Relaxed structures: Mg2TaAlB8

One point defect at a time was put into Mg2TaAlB8: Ta vacancy; Al-on-Ta antisite. The perfect cell has 48 atoms. Its lattice was held, and the atoms relaxed.

Mg2TaAlB8 (P6/mmm), relaxed in PBEsol (GPAW):
{"group": "P6/mmm", "cell": {"a": 3.033, "c": 13.69}, "sites": [["Al", "1b", 0, 0, 0.5], ["B", "4h", "1/3", "2/3", 0.1235], ["B", "4h", "1/3", "2/3", 0.3851], ["Mg", "2e", 0, 0, 0.2559], ["Ta", "1a", 0, 0, 0]]}

A neutral Ta vacancy in Mg2TaAlB8 (P6/mmm), 48-atom cell, relaxed in r2SCAN (VASP):
{"group": "P6/mmm", "cell": {"a": 6.068, "c": 13.717}, "sites": [["Al", "1b", 0, 0, 0.5], ["Al", "3g", 0, 0.5, 0.5], ["B", "4h", "1/3", "2/3", 0.1252], ["B", "4h", "1/3", "2/3", 0.3852], ["B", "12o", 0.1657, 0.3314, 0.1189], ["B", "12o", 0.1666, 0.3333, 0.3845], ["Mg", "2e", 0, 0, 0.2488], ["Mg", "6i", 0, 0.5, 0.2515], ["Ta", "3f", 0, 0.5, 0]]}

A neutral Ta vacancy in Mg2TaAlB8 (P6/mmm), 48-atom cell, relaxed in PBEsol (GPAW):
{"group": "P6/mmm", "cell": {"a": 6.066, "c": 13.69}, "sites": [["Al", "1b", 0, 0, 0.5], ["Al", "3g", 0, 0.5, 0.5], ["B", "4h", "1/3", "2/3", 0.1237], ["B", "4h", "1/3", "2/3", 0.385], ["B", "12o", 0.1655, 0.3311, 0.1179], ["B", "12o", 0.1667, 0.3333, 0.3841], ["Mg", "2e", 0, 0, 0.2485], ["Mg", "6i", 0, 0.5, 0.251], ["Ta", "3f", 0, 0.5, 0]]}

A neutral Al-on-Ta antisite in Mg2TaAlB8 (P6/mmm), 48-atom cell, relaxed in r2SCAN (VASP):
{"group": "P6/mmm", "cell": {"a": 6.068, "c": 13.717}, "sites": [["Al", "1a", 0, 0, 0], ["Al", "1b", 0, 0, 0.5], ["Al", "3g", 0, 0.5, 0.5], ["B", "4h", "1/3", "2/3", 0.126], ["B", "4h", "1/3", "2/3", 0.3857], ["B", "12o", 0.1664, 0.3329, 0.1217], ["B", "12o", 0.1667, 0.3334, 0.3848], ["Mg", "2e", 0, 0, 0.2546], ["Mg", "6i", 0, 0.5, 0.2553], ["Ta", "3f", 0, 0.5, 0]]}

A neutral Al-on-Ta antisite in Mg2TaAlB8 (P6/mmm), 48-atom cell, relaxed in PBEsol (GPAW):
{"group": "P6/mmm", "cell": {"a": 6.066, "c": 13.69}, "sites": [["Al", "1a", 0, 0, 0], ["Al", "1b", 0, 0, 0.5], ["Al", "3g", 0, 0.5, 0.5], ["B", "4h", "1/3", "2/3", 0.1246], ["B", "4h", "1/3", "2/3", 0.3855], ["B", "12o", 0.1665, 0.3329, 0.1209], ["B", "12o", 0.1667, 0.3334, 0.3846], ["Mg", "2e", 0, 0, 0.254], ["Mg", "6i", 0, 0.5, 0.2547], ["Ta", "3f", 0, 0.5, 0]]}
